Relaxed surfaces of Cu9Zn5Pd2Sb2 (P4mm)

Miller indices refer to the conventional cell with roughly a = 4.1 Å, c = 14.9 Å. A slab's termination, or an adsorbate's site, needn't be the most stable one. Unless it was free, the lattice is the bulk crystal's, which may come from another functional.

A (001) slab (9 Cu, 2 Pd, 2 Sb and 5 Zn atoms), relaxed in RPBE with the first 10 atoms held:
18
Lattice="4.2018 0 0 0 4.2018 0 0 0 27.1931" pbc="T T F"
Sb 0 0 5.879
Cu 2.101 2.101 6.249
Cu 2.101 0 7.656
Cu 0 2.101 7.656
Cu 0 0 9.132
Zn 2.101 2.101 9.141
Cu 2.101 0 10.6
Cu 0 2.101 10.6
Zn 0 0 12.137
Zn 2.101 2.101 12.164
Pd 2.101 0 13.823
Pd 0 2.101 13.823
Zn 0 0 15.467
Zn 2.101 2.101 15.476
Cu 2.101 0 17.015
Cu 0 2.101 17.015
Cu 0 0 18.405
Sb 2.101 2.101 18.817

A (001) slab with S added as an adsorbate (36 Cu, 8 Pd, 1 S, 8 Sb and 20 Zn atoms), relaxed in RPBE with the first 40 atoms held:
73
Lattice="8.4036 0 0 0 8.4036 0 0 0 27.1931" pbc="T T F"
Sb 0 0 5.879
Sb 4.202 0 5.879
Sb 0 4.202 5.879
Sb 4.202 4.202 5.879
Cu 2.101 2.101 6.249
Cu 6.303 2.101 6.249
Cu 2.101 6.303 6.249
Cu 6.303 6.303 6.249
Cu 2.101 0 7.656
Cu 6.303 0 7.656
Cu 0 2.101 7.656
Cu 4.202 2.101 7.656
Cu 2.101 4.202 7.656
Cu 6.303 4.202 7.656
Cu 0 6.303 7.656
Cu 4.202 6.303 7.656
Cu 0 0 9.132
Cu 4.202 0 9.132
Zn 2.101 2.101 9.141
Zn 6.303 2.101 9.141
Cu 0 4.202 9.132
Cu 4.202 4.202 9.132
Zn 2.101 6.303 9.141
Zn 6.303 6.303 9.141
Cu 2.101 0 10.6
Cu 6.303 0 10.6
Cu 0 2.101 10.6
Cu 4.202 2.101 10.6
Cu 2.101 4.202 10.6
Cu 6.303 4.202 10.6
Cu 0 6.303 10.6
Cu 4.202 6.303 10.6
Zn 0 0 12.137
Zn 4.202 0 12.137
Zn 0 4.202 12.137
Zn 4.202 4.202 12.137
Zn 2.101 2.101 12.164
Zn 6.303 2.101 12.164
Zn 2.101 6.303 12.164
Zn 6.303 6.303 12.164
Pd 6.303 0.033 13.829
Pd 4.225 2.098 13.847
Pd 8.38 2.098 13.847
Pd 6.303 4.188 13.818
Pd 0.01 6.3 13.798
Pd 4.192 6.3 13.798
Pd 2.101 8.384 13.834
Pd 2.101 4.208 13.854
Zn 2.101 2.07 15.438
Zn 6.303 6.331 15.413
Zn 4.231 4.2 15.504
Zn 8.375 4.2 15.504
Zn 2.101 6.308 15.516
Zn 4.205 8.385 15.506
Zn 8.4 8.385 15.506
Zn 6.303 2.133 15.602
Cu 2.101 4.135 17.003
Cu 4.246 6.295 17.038
Cu 8.36 6.295 17.038
Cu 6.303 8.259 17.038
Cu 2.101 0.034 17.144
Cu 0.121 2.071 17.055
Cu 4.081 2.071 17.055
Cu 6.303 4.506 17.081
Cu 0.038 4.22 18.488
Cu 4.164 4.22 18.488
Cu 4.242 8.369 18.52
Cu 8.363 8.369 18.52
Sb 6.303 2.222 18.612
Sb 2.101 6.255 18.796
Sb 2.101 2.151 18.918
S 6.303 7.701 19.471
Sb 6.303 5.134 19.767

A (001) slab with S added as an adsorbate (36 Cu, 8 Pd, 1 S, 8 Sb and 20 Zn atoms), relaxed in RPBE with the first 32 atoms held:
73
Lattice="8.4036 0 0 0 8.4036 0 0 0 27.1931" pbc="T T F"
Sb 2.101 2.101 5.876
Sb 6.303 2.101 5.876
Sb 2.101 6.303 5.876
Sb 6.303 6.303 5.876
Cu 0 0 6.288
Cu 4.202 0 6.288
Cu 0 4.202 6.288
Cu 4.202 4.202 6.288
Cu 2.101 0 7.679
Cu 6.303 0 7.679
Cu 0 2.101 7.679
Cu 4.202 2.101 7.679
Cu 2.101 4.202 7.679
Cu 6.303 4.202 7.679
Cu 0 6.303 7.679
Cu 4.202 6.303 7.679
Zn 0 0 9.221
Zn 4.202 0 9.221
Zn 2.101 2.101 9.226
Zn 6.303 2.101 9.226
Zn 0 4.202 9.221
Zn 4.202 4.202 9.221
Zn 2.101 6.303 9.226
Zn 6.303 6.303 9.226
Pd 2.101 0 10.859
Pd 6.303 0 10.859
Pd 0 2.101 10.859
Pd 4.202 2.101 10.859
Pd 2.101 4.202 10.859
Pd 6.303 4.202 10.859
Pd 0 6.303 10.859
Pd 4.202 6.303 10.859
Zn 2.12 2.101 12.525
Zn 6.283 2.101 12.523
Zn 2.088 6.303 12.526
Zn 6.314 6.303 12.527
Zn 4.202 0.017 12.571
Zn 0 4.218 12.571
Zn 4.202 4.185 12.571
Zn 0 8.388 12.571
Cu 8.401 2.101 14.008
Cu 4.197 6.303 14.031
Cu 2.111 0.018 14.096
Cu 6.295 0.021 14.096
Cu 2.111 4.183 14.096
Cu 6.295 4.18 14.096
Cu 8.402 6.303 14.133
Cu 4.201 2.101 14.157
Cu 0.001 0.102 15.545
Cu 0.001 4.099 15.545
Zn 2.182 6.303 15.537
Zn 6.215 6.303 15.529
Zn 2.053 2.101 15.623
Zn 6.346 2.101 15.629
Cu 4.203 4.211 15.614
Cu 4.203 8.394 15.614
Cu 8.397 6.303 16.759
Cu 4.197 2.101 17.119
Cu 2.049 4.21 17.09
Cu 6.354 4.214 17.09
Cu 4.202 6.303 17.064
Cu 2.049 8.396 17.09
Cu 6.354 8.391 17.09
Cu 8.403 2.101 17.195
Cu 2.144 6.303 18.497
Cu 6.254 6.303 18.506
Cu 2.131 2.101 18.582
Cu 6.266 2.101 18.575
Sb 4.2 4.234 18.815
Sb 4.2 8.371 18.815
Sb 8.402 4.708 18.966
Sb 8.402 7.897 18.966
S 8.4 2.101 19.719

A (001) slab (36 Cu, 8 Pd, 8 Sb and 20 Zn atoms), relaxed in RPBE with the first 40 atoms held:
72
Lattice="8.4036 0 0 0 8.4036 0 0 0 27.1931" pbc="T T F"
Sb 0 0 5.879
Sb 4.202 0 5.879
Sb 0 4.202 5.879
Sb 4.202 4.202 5.879
Cu 2.101 2.101 6.249
Cu 6.303 2.101 6.249
Cu 2.101 6.303 6.249
Cu 6.303 6.303 6.249
Cu 2.101 0 7.656
Cu 6.303 0 7.656
Cu 0 2.101 7.656
Cu 4.202 2.101 7.656
Cu 2.101 4.202 7.656
Cu 6.303 4.202 7.656
Cu 0 6.303 7.656
Cu 4.202 6.303 7.656
Cu 0 0 9.132
Cu 4.202 0 9.132
Zn 2.101 2.101 9.141
Zn 6.303 2.101 9.141
Cu 0 4.202 9.132
Cu 4.202 4.202 9.132
Zn 2.101 6.303 9.141
Zn 6.303 6.303 9.141
Cu 2.101 0 10.6
Cu 6.303 0 10.6
Cu 0 2.101 10.6
Cu 4.202 2.101 10.6
Cu 2.101 4.202 10.6
Cu 6.303 4.202 10.6
Cu 0 6.303 10.6
Cu 4.202 6.303 10.6
Zn 0 0 12.137
Zn 4.202 0 12.137
Zn 0 4.202 12.137
Zn 4.202 4.202 12.137
Zn 2.101 2.101 12.164
Zn 6.303 2.101 12.164
Zn 2.101 6.303 12.164
Zn 6.303 6.303 12.164
Pd 6.303 0 13.83
Pd 0 2.103 13.832
Pd 4.202 2.103 13.832
Pd 2.101 4.201 13.83
Pd 6.303 4.202 13.834
Pd 0 6.305 13.832
Pd 4.202 6.305 13.832
Pd 2.101 8.402 13.835
Zn 4.205 0.008 15.481
Zn 8.4 0.008 15.481
Zn 2.101 2.098 15.496
Zn 6.303 2.094 15.494
Zn 0.003 4.21 15.481
Zn 4.199 4.21 15.481
Zn 2.101 6.295 15.495
Zn 6.303 6.299 15.495
Cu 4.203 2.123 17.033
Cu 8.403 2.123 17.033
Cu 2.101 4.19 17.04
Cu 6.303 4.187 17.028
Cu 0 6.322 17.034
Cu 4.202 6.322 17.034
Cu 2.101 8.391 17.026
Cu 6.303 8.392 17.038
Cu 0.004 0.025 18.411
Cu 4.198 0.025 18.411
Cu 4.206 4.227 18.414
Cu 8.4 4.227 18.414
Sb 2.101 2.089 18.825
Sb 6.303 2.092 18.826
Sb 2.101 6.298 18.825
Sb 6.303 6.287 18.824
